Relaxed structures from a DFT study of the solute Sn on the (111) surface of Cu (Fm-3m); unreconstructed, with the A step (close-packed, with a square microfacet), on the vicinal (557) surface with terraces 12.4 Å wide, one Sn per 7.6 Å of step

They can include metastable forms, forms that only their symmetry keeps from distorting, and reference structures, such as a clean host or a free molecule. Many lattices were held, and may come from another functional.

A slab (83 Cu and 1 Sn atoms), relaxed in PBEsol with the first 42 atoms held:
84
Lattice="7.5721 0 0 3.786 12.5568 0 0 0 23.7" pbc="T T F"
Cu 3.155 8.561 5.507
Cu 5.679 8.561 5.507
Cu 8.203 8.561 5.507
Cu 4.417 10.718 5.866
Cu 6.941 10.718 5.866
Cu 9.465 10.718 5.866
Cu 1.893 0.317 6.224
Cu 4.417 0.317 6.224
Cu 6.941 0.317 6.224
Cu 3.155 2.473 6.583
Cu 5.679 2.473 6.583
Cu 8.203 2.473 6.583
Cu 1.893 4.63 6.942
Cu 4.417 4.63 6.942
Cu 6.941 4.63 6.942
Cu 3.155 6.786 7.301
Cu 5.679 6.786 7.301
Cu 8.203 6.786 7.301
Cu 4.417 8.942 7.659
Cu 6.941 8.942 7.659
Cu 9.465 8.942 7.659
Cu 5.679 11.098 8.018
Cu 8.203 11.098 8.018
Cu 10.727 11.098 8.018
Cu 0.631 0.698 8.377
Cu 3.155 0.698 8.377
Cu 5.679 0.698 8.377
Cu 1.893 2.854 8.736
Cu 4.417 2.854 8.736
Cu 6.941 2.854 8.736
Cu 3.155 5.01 9.094
Cu 5.679 5.01 9.094
Cu 8.203 5.01 9.094
Cu 4.417 7.166 9.453
Cu 6.941 7.166 9.453
Cu 9.465 7.166 9.453
Cu 3.155 9.322 9.812
Cu 5.679 9.322 9.812
Cu 8.203 9.322 9.812
Cu 4.417 11.479 10.171
Cu 6.941 11.479 10.171
Cu 9.465 11.479 10.171
Cu 1.894 1.074 10.509
Cu 4.416 1.074 10.509
Cu 6.941 1.074 10.511
Cu 3.155 3.236 10.867
Cu 5.678 3.236 10.865
Cu 8.204 3.236 10.865
Cu 1.893 5.4 11.237
Cu 4.417 5.4 11.237
Cu 6.941 5.399 11.232
Cu 3.155 7.546 11.604
Cu 5.677 7.542 11.602
Cu 8.205 7.542 11.602
Cu 6.941 9.7 11.948
Cu 4.407 9.706 11.955
Cu 9.475 9.706 11.955
Cu 10.727 11.849 12.31
Cu 5.678 11.857 12.303
Cu 8.205 11.857 12.303
Cu 0.632 1.463 12.643
Cu 3.155 1.465 12.644
Cu 5.678 1.463 12.643
Cu 1.893 3.646 12.989
Cu 4.417 3.646 12.989
Cu 6.941 3.644 12.986
Cu 3.155 5.795 13.422
Cu 5.685 5.794 13.421
Cu 8.197 5.794 13.421
Cu 4.44 7.908 13.734
Cu 6.941 7.941 13.722
Cu 9.442 7.908 13.734
Cu 5.716 10.098 14.089
Cu 8.166 10.098 14.089
Cu 4.441 12.285 14.443
Cu 6.941 12.258 14.423
Cu 9.441 12.285 14.443
Sn 3.155 10.005 14.627
Cu 1.898 1.83 14.773
Cu 4.412 1.83 14.773
Cu 6.941 1.831 14.768
Cu 5.679 3.929 15.05
Cu 8.203 3.929 15.05
Cu 3.155 3.933 15.053

A slab (83 Cu and 1 Sn atoms), relaxed in PBEsol with the first 42 atoms held:
84
Lattice="7.5721 0 0 3.786 12.5568 0 0 0 23.7" pbc="T T F"
Cu 3.155 8.561 5.507
Cu 5.679 8.561 5.507
Cu 8.203 8.561 5.507
Cu 4.417 10.718 5.866
Cu 6.941 10.718 5.866
Cu 9.465 10.718 5.866
Cu 1.893 0.317 6.224
Cu 4.417 0.317 6.224
Cu 6.941 0.317 6.224
Cu 3.155 2.473 6.583
Cu 5.679 2.473 6.583
Cu 8.203 2.473 6.583
Cu 1.893 4.63 6.942
Cu 4.417 4.63 6.942
Cu 6.941 4.63 6.942
Cu 3.155 6.786 7.301
Cu 5.679 6.786 7.301
Cu 8.203 6.786 7.301
Cu 4.417 8.942 7.659
Cu 6.941 8.942 7.659
Cu 9.465 8.942 7.659
Cu 5.679 11.098 8.018
Cu 8.203 11.098 8.018
Cu 10.727 11.098 8.018
Cu 0.631 0.698 8.377
Cu 3.155 0.698 8.377
Cu 5.679 0.698 8.377
Cu 1.893 2.854 8.736
Cu 4.417 2.854 8.736
Cu 6.941 2.854 8.736
Cu 3.155 5.01 9.094
Cu 5.679 5.01 9.094
Cu 8.203 5.01 9.094
Cu 4.417 7.166 9.453
Cu 6.941 7.166 9.453
Cu 9.465 7.166 9.453
Cu 3.155 9.322 9.812
Cu 5.679 9.322 9.812
Cu 8.203 9.322 9.812
Cu 4.417 11.479 10.171
Cu 6.941 11.479 10.171
Cu 9.465 11.479 10.171
Cu 1.892 1.08 10.508
Cu 4.417 1.084 10.503
Cu 6.942 1.08 10.508
Cu 3.154 3.242 10.866
Cu 5.68 3.242 10.866
Cu 8.203 3.237 10.871
Cu 4.417 5.405 11.239
Cu 1.885 5.402 11.263
Cu 6.949 5.402 11.263
Cu 3.155 7.551 11.604
Cu 5.679 7.551 11.604
Cu 8.203 7.556 11.602
Cu 6.94 9.724 11.945
Cu 9.466 9.724 11.945
Cu 4.417 9.717 11.953
Cu 5.679 11.879 12.3
Cu 8.203 11.879 12.292
Cu 10.727 11.879 12.3
Cu 3.161 1.468 12.64
Cu 5.673 1.468 12.64
Cu 0.631 1.464 12.652
Cu 1.895 3.616 13.003
Cu 6.939 3.616 13.003
Cu 4.417 3.652 12.99
Cu 3.203 5.825 13.442
Cu 5.631 5.825 13.442
Cu 4.417 7.997 13.734
Cu 6.896 8.049 13.744
Cu 9.51 8.049 13.744
Sn 8.203 5.863 13.954
Cu 3.162 10.128 14.09
Cu 5.672 10.128 14.09
Cu 8.203 10.121 14.081
Cu 4.417 12.216 14.435
Cu 6.953 12.215 14.428
Cu 9.453 12.215 14.428
Cu 1.918 1.723 14.779
Cu 6.916 1.723 14.779
Cu 4.417 1.788 14.772
Cu 3.149 3.878 15.056
Cu 5.685 3.878 15.056
Cu 8.203 3.676 15.202

A slab (83 Cu and 1 Sn atoms), relaxed in PBEsol with the first 42 atoms held:
84
Lattice="7.5721 0 0 3.786 12.5568 0 0 0 23.7" pbc="T T F"
Cu 3.155 8.561 5.507
Cu 5.679 8.561 5.507
Cu 8.203 8.561 5.507
Cu 4.417 10.718 5.866
Cu 6.941 10.718 5.866
Cu 9.465 10.718 5.866
Cu 1.893 0.317 6.224
Cu 4.417 0.317 6.224
Cu 6.941 0.317 6.224
Cu 3.155 2.473 6.583
Cu 5.679 2.473 6.583
Cu 8.203 2.473 6.583
Cu 1.893 4.63 6.942
Cu 4.417 4.63 6.942
Cu 6.941 4.63 6.942
Cu 3.155 6.786 7.301
Cu 5.679 6.786 7.301
Cu 8.203 6.786 7.301
Cu 4.417 8.942 7.659
Cu 6.941 8.942 7.659
Cu 9.465 8.942 7.659
Cu 5.679 11.098 8.018
Cu 8.203 11.098 8.018
Cu 10.727 11.098 8.018
Cu 0.631 0.698 8.377
Cu 3.155 0.698 8.377
Cu 5.679 0.698 8.377
Cu 1.893 2.854 8.736
Cu 4.417 2.854 8.736
Cu 6.941 2.854 8.736
Cu 3.155 5.01 9.094
Cu 5.679 5.01 9.094
Cu 8.203 5.01 9.094
Cu 4.417 7.166 9.453
Cu 6.941 7.166 9.453
Cu 9.465 7.166 9.453
Cu 3.155 9.322 9.812
Cu 5.679 9.322 9.812
Cu 8.203 9.322 9.812
Cu 4.417 11.479 10.171
Cu 6.941 11.479 10.171
Cu 9.465 11.479 10.171
Cu 1.89 1.08 10.512
Cu 4.417 1.079 10.51
Cu 6.944 1.08 10.512
Cu 3.154 3.237 10.863
Cu 5.68 3.237 10.863
Cu 8.203 3.239 10.858
Cu 1.894 5.4 11.239
Cu 4.417 5.398 11.242
Cu 6.94 5.4 11.239
Cu 3.154 7.539 11.609
Cu 5.68 7.539 11.609
Cu 8.203 7.545 11.604
Cu 4.417 9.703 11.952
Cu 6.939 9.708 11.951
Cu 9.467 9.708 11.951
Cu 5.677 11.869 12.302
Cu 8.203 11.866 12.301
Cu 10.73 11.869 12.302
Cu 3.152 1.471 12.643
Cu 5.682 1.471 12.643
Cu 0.631 1.482 12.655
Cu 4.417 3.641 12.985
Cu 1.883 3.651 12.986
Cu 6.951 3.651 12.986
Cu 3.16 5.803 13.436
Cu 5.674 5.803 13.436
Cu 8.203 5.826 13.424
Cu 4.417 7.954 13.735
Cu 6.938 7.955 13.732
Cu 9.468 7.955 13.732
Cu 3.156 10.087 14.082
Cu 5.678 10.087 14.082
Cu 8.203 10.083 14.081
Cu 4.417 12.217 14.427
Cu 6.941 12.214 14.422
Cu 9.465 12.214 14.422
Cu 1.899 1.778 14.772
Cu 4.417 1.78 14.758
Cu 6.935 1.778 14.772
Cu 3.191 3.9 15.058
Cu 5.643 3.9 15.058
Sn 8.203 4.062 15.456

A slab (84 Cu and 1 Sn atoms), relaxed in PBEsol with the first 42 atoms held:
85
Lattice="7.5721 0 0 3.786 12.5568 0 0 0 23.7" pbc="T T F"
Cu 3.155 8.561 5.507
Cu 5.679 8.561 5.507
Cu 8.203 8.561 5.507
Cu 4.417 10.718 5.866
Cu 6.941 10.718 5.866
Cu 9.465 10.718 5.866
Cu 1.893 0.317 6.224
Cu 4.417 0.317 6.224
Cu 6.941 0.317 6.224
Cu 3.155 2.473 6.583
Cu 5.679 2.473 6.583
Cu 8.203 2.473 6.583
Cu 1.893 4.63 6.942
Cu 4.417 4.63 6.942
Cu 6.941 4.63 6.942
Cu 3.155 6.786 7.301
Cu 5.679 6.786 7.301
Cu 8.203 6.786 7.301
Cu 4.417 8.942 7.659
Cu 6.941 8.942 7.659
Cu 9.465 8.942 7.659
Cu 5.679 11.098 8.018
Cu 8.203 11.098 8.018
Cu 10.727 11.098 8.018
Cu 0.631 0.698 8.377
Cu 3.155 0.698 8.377
Cu 5.679 0.698 8.377
Cu 1.893 2.854 8.736
Cu 4.417 2.854 8.736
Cu 6.941 2.854 8.736
Cu 3.155 5.01 9.094
Cu 5.679 5.01 9.094
Cu 8.203 5.01 9.094
Cu 4.417 7.166 9.453
Cu 6.941 7.166 9.453
Cu 9.465 7.166 9.453
Cu 3.155 9.322 9.812
Cu 5.679 9.322 9.812
Cu 8.203 9.322 9.812
Cu 4.417 11.479 10.171
Cu 6.941 11.479 10.171
Cu 9.465 11.479 10.171
Cu 1.893 1.077 10.512
Cu 4.417 1.077 10.512
Cu 6.941 1.078 10.511
Cu 3.155 3.238 10.868
Cu 5.679 3.241 10.864
Cu 8.203 3.241 10.864
Cu 1.899 5.4 11.23
Cu 4.411 5.4 11.23
Cu 6.941 5.405 11.241
Cu 3.155 7.544 11.621
Cu 5.683 7.552 11.6
Cu 8.199 7.552 11.6
Cu 4.419 9.701 11.957
Cu 6.941 9.701 11.956
Cu 9.463 9.701 11.957
Cu 5.678 11.867 12.303
Cu 8.204 11.867 12.303
Cu 10.727 11.865 12.301
Cu 0.63 1.471 12.646
Cu 3.155 1.468 12.644
Cu 5.68 1.471 12.646
Cu 1.889 3.642 12.994
Cu 4.421 3.642 12.994
Cu 6.941 3.645 12.985
Cu 3.155 5.804 13.431
Cu 5.634 5.811 13.387
Cu 8.248 5.811 13.387
Cu 4.419 7.962 13.757
Cu 6.941 7.975 13.779
Cu 9.463 7.962 13.757
Cu 3.155 10.1 14.082
Cu 5.678 10.104 14.086
Cu 8.204 10.104 14.086
Cu 4.417 12.23 14.43
Cu 6.941 12.231 14.43
Cu 9.465 12.23 14.43
Cu 1.89 1.802 14.766
Cu 4.42 1.802 14.766
Cu 6.941 1.802 14.767
Cu 3.155 3.908 15.055
Cu 5.674 3.921 15.092
Cu 8.208 3.921 15.092
Sn 6.941 6.179 15.684

A slab (84 Cu and 1 Sn atoms), relaxed in PBEsol with the first 42 atoms held:
85
Lattice="7.5721 0 0 3.786 12.5568 0 0 0 23.7" pbc="T T F"
Cu 3.155 8.561 5.507
Cu 5.679 8.561 5.507
Cu 8.203 8.561 5.507
Cu 4.417 10.718 5.866
Cu 6.941 10.718 5.866
Cu 9.465 10.718 5.866
Cu 1.893 0.317 6.224
Cu 4.417 0.317 6.224
Cu 6.941 0.317 6.224
Cu 3.155 2.473 6.583
Cu 5.679 2.473 6.583
Cu 8.203 2.473 6.583
Cu 1.893 4.63 6.942
Cu 4.417 4.63 6.942
Cu 6.941 4.63 6.942
Cu 3.155 6.786 7.301
Cu 5.679 6.786 7.301
Cu 8.203 6.786 7.301
Cu 4.417 8.942 7.659
Cu 6.941 8.942 7.659
Cu 9.465 8.942 7.659
Cu 5.679 11.098 8.018
Cu 8.203 11.098 8.018
Cu 10.727 11.098 8.018
Cu 0.631 0.698 8.377
Cu 3.155 0.698 8.377
Cu 5.679 0.698 8.377
Cu 1.893 2.854 8.736
Cu 4.417 2.854 8.736
Cu 6.941 2.854 8.736
Cu 3.155 5.01 9.094
Cu 5.679 5.01 9.094
Cu 8.203 5.01 9.094
Cu 4.417 7.166 9.453
Cu 6.941 7.166 9.453
Cu 9.465 7.166 9.453
Cu 3.155 9.322 9.812
Cu 5.679 9.322 9.812
Cu 8.203 9.322 9.812
Cu 4.417 11.479 10.171
Cu 6.941 11.479 10.171
Cu 9.465 11.479 10.171
Cu 1.894 1.08 10.51
Cu 4.417 1.075 10.515
Cu 6.94 1.08 10.51
Cu 3.156 3.237 10.867
Cu 5.678 3.237 10.867
Cu 8.203 3.248 10.86
Cu 1.897 5.404 11.242
Cu 4.417 5.407 11.241
Cu 6.937 5.404 11.242
Cu 3.16 7.55 11.623
Cu 5.674 7.55 11.623
Cu 8.203 7.54 11.613
Cu 4.417 9.711 11.943
Cu 6.949 9.703 11.937
Cu 9.457 9.703 11.937
Cu 5.679 11.868 12.294
Cu 8.203 11.859 12.327
Cu 10.727 11.868 12.294
Cu 0.631 1.479 12.632
Cu 3.155 1.456 12.655
Cu 5.68 1.456 12.655
Cu 4.417 3.647 12.986
Cu 1.895 3.65 12.989
Cu 6.939 3.65 12.989
Cu 3.16 5.814 13.438
Cu 5.675 5.814 13.438
Cu 8.203 5.805 13.431
Cu 6.947 7.945 13.743
Cu 9.459 7.945 13.743
Cu 4.417 7.97 13.791
Cu 3.108 10.078 14.058
Cu 5.727 10.078 14.058
Cu 8.203 10.082 14.097
Cu 4.417 12.28 14.419
Cu 6.933 12.217 14.473
Cu 9.473 12.217 14.473
Cu 1.895 1.813 14.776
Cu 4.417 1.794 14.771
Cu 6.939 1.813 14.776
Cu 3.159 3.91 15.046
Cu 5.675 3.91 15.046
Cu 8.203 3.916 15.048
Sn 4.417 10.443 16.234

A slab (84 Cu and 1 Sn atoms), relaxed in PBEsol with the first 42 atoms held:
85
Lattice="7.5721 0 0 3.786 12.5568 0 0 0 23.7" pbc="T T F"
Cu 3.155 8.561 5.507
Cu 5.679 8.561 5.507
Cu 8.203 8.561 5.507
Cu 4.417 10.718 5.866
Cu 6.941 10.718 5.866
Cu 9.465 10.718 5.866
Cu 1.893 0.317 6.224
Cu 4.417 0.317 6.224
Cu 6.941 0.317 6.224
Cu 3.155 2.473 6.583
Cu 5.679 2.473 6.583
Cu 8.203 2.473 6.583
Cu 1.893 4.63 6.942
Cu 4.417 4.63 6.942
Cu 6.941 4.63 6.942
Cu 3.155 6.786 7.301
Cu 5.679 6.786 7.301
Cu 8.203 6.786 7.301
Cu 4.417 8.942 7.659
Cu 6.941 8.942 7.659
Cu 9.465 8.942 7.659
Cu 5.679 11.098 8.018
Cu 8.203 11.098 8.018
Cu 10.727 11.098 8.018
Cu 0.631 0.698 8.377
Cu 3.155 0.698 8.377
Cu 5.679 0.698 8.377
Cu 1.893 2.854 8.736
Cu 4.417 2.854 8.736
Cu 6.941 2.854 8.736
Cu 3.155 5.01 9.094
Cu 5.679 5.01 9.094
Cu 8.203 5.01 9.094
Cu 4.417 7.166 9.453
Cu 6.941 7.166 9.453
Cu 9.465 7.166 9.453
Cu 3.155 9.322 9.812
Cu 5.679 9.322 9.812
Cu 8.203 9.322 9.812
Cu 4.417 11.479 10.171
Cu 6.941 11.479 10.171
Cu 9.465 11.479 10.171
Cu 1.893 1.075 10.512
Cu 4.417 1.082 10.507
Cu 6.941 1.082 10.507
Cu 3.155 3.238 10.866
Cu 5.679 3.236 10.868
Cu 8.203 3.238 10.866
Cu 1.893 5.408 11.248
Cu 4.418 5.404 11.243
Cu 6.94 5.404 11.243
Cu 3.162 7.545 11.601
Cu 5.679 7.546 11.636
Cu 8.196 7.545 11.601
Cu 4.423 9.703 11.947
Cu 6.935 9.703 11.947
Cu 9.465 9.711 11.932
Cu 5.679 11.857 12.31
Cu 8.203 11.87 12.298
Cu 10.727 11.87 12.298
Cu 0.631 1.464 12.646
Cu 3.155 1.464 12.646
Cu 5.679 1.457 12.653
Cu 1.893 3.647 12.986
Cu 4.418 3.648 12.986
Cu 6.94 3.648 12.986
Cu 3.161 5.802 13.439
Cu 5.679 5.813 13.44
Cu 8.197 5.802 13.439
Cu 9.465 7.918 13.705
Cu 4.41 7.958 13.779
Cu 6.948 7.958 13.779
Cu 3.199 10.121 14.071
Cu 5.679 10.099 14.1
Cu 8.159 10.121 14.071
Cu 4.421 12.241 14.439
Cu 6.937 12.241 14.439
Cu 9.465 12.21 14.469
Cu 1.893 1.802 14.771
Cu 4.42 1.796 14.771
Cu 6.938 1.796 14.771
Cu 3.157 3.901 15.046
Cu 5.679 3.906 15.044
Cu 8.201 3.901 15.046
Sn 9.465 9.068 16.011
